Relaxed structures: Bi2Sb2S3

In Bi2Sb2S3, every Bi atom was replaced by P or As. Each began in the structure of Bi2Sb2S3, and the atoms and the lattice relaxed within its symmetry.

Bi2Sb2S3 (R-3m), relaxed in rVV10 (our DFT code):
{"group": "R-3m", "cell": {"a": 4.197, "c": 39.222}, "sites": [["Bi", "6c", 0, 0, 0.287], ["S", "3a", 0, 0, 0], ["S", "6c", 0, 0, 0.4157], ["Sb", "6c", 0, 0, 0.1462]]}

P2Sb2S3 (R-3m), unstable to distortion according to a learned potential, relaxed in r2SCAN+D3(BJ) (our DFT code):
{"group": "R-3m", "cell": {"a": 3.398, "c": 43.885}, "sites": [["P", "6c", 0, 0, 0.2973], ["S", "3a", 0, 0, 0], ["S", "6c", 0, 0, 0.3995], ["Sb", "6c", 0, 0, 0.139]]}

P2Sb2S3 (R-3m), unstable to distortion according to a learned potential, relaxed in HSE06+D3(BJ) (our DFT code):
{"group": "R-3m", "cell": {"a": 3.335, "c": 42.195}, "sites": [["P", "6c", 0, 0, 0.2962], ["S", "3a", 0, 0, 0], ["S", "6c", 0, 0, 0.4016], ["Sb", "6c", 0, 0, 0.1379]]}

As2Sb2S3 (R-3m), unstable to distortion according to a learned potential, relaxed in LDA (VASP):
{"group": "R-3m", "cell": {"a": 3.812, "c": 35.851}, "sites": [["As", "6c", 0, 0, 0.2913], ["S", "3a", 0, 0, 0], ["S", "6c", 0, 0, 0.4115], ["Sb", "6c", 0, 0, 0.1418]]}

As2Sb2S3 (R-3m), unstable to distortion according to a learned potential, relaxed in r2SCAN+D3(BJ) (our DFT code) (doubtful: it relaxed to a cell whose proportions differ from the given one's by over 8%):
{"group": "R-3m", "cell": {"a": 3.767, "c": 41.08}, "sites": [["As", "6c", 0, 0, 0.2943], ["S", "3a", 0, 0, 0], ["S", "6c", 0, 0, 0.4037], ["Sb", "6c", 0, 0, 0.1449]]}

As2Sb2S3 (R-3m), unstable to distortion according to a learned potential, relaxed in HSE06+D3(BJ) (our DFT code):
{"group": "R-3m", "cell": {"a": 3.774, "c": 36.646}, "sites": [["As", "6c", 0, 0, 0.2914], ["S", "3a", 0, 0, 0], ["S", "6c", 0, 0, 0.41], ["Sb", "6c", 0, 0, 0.143]]}
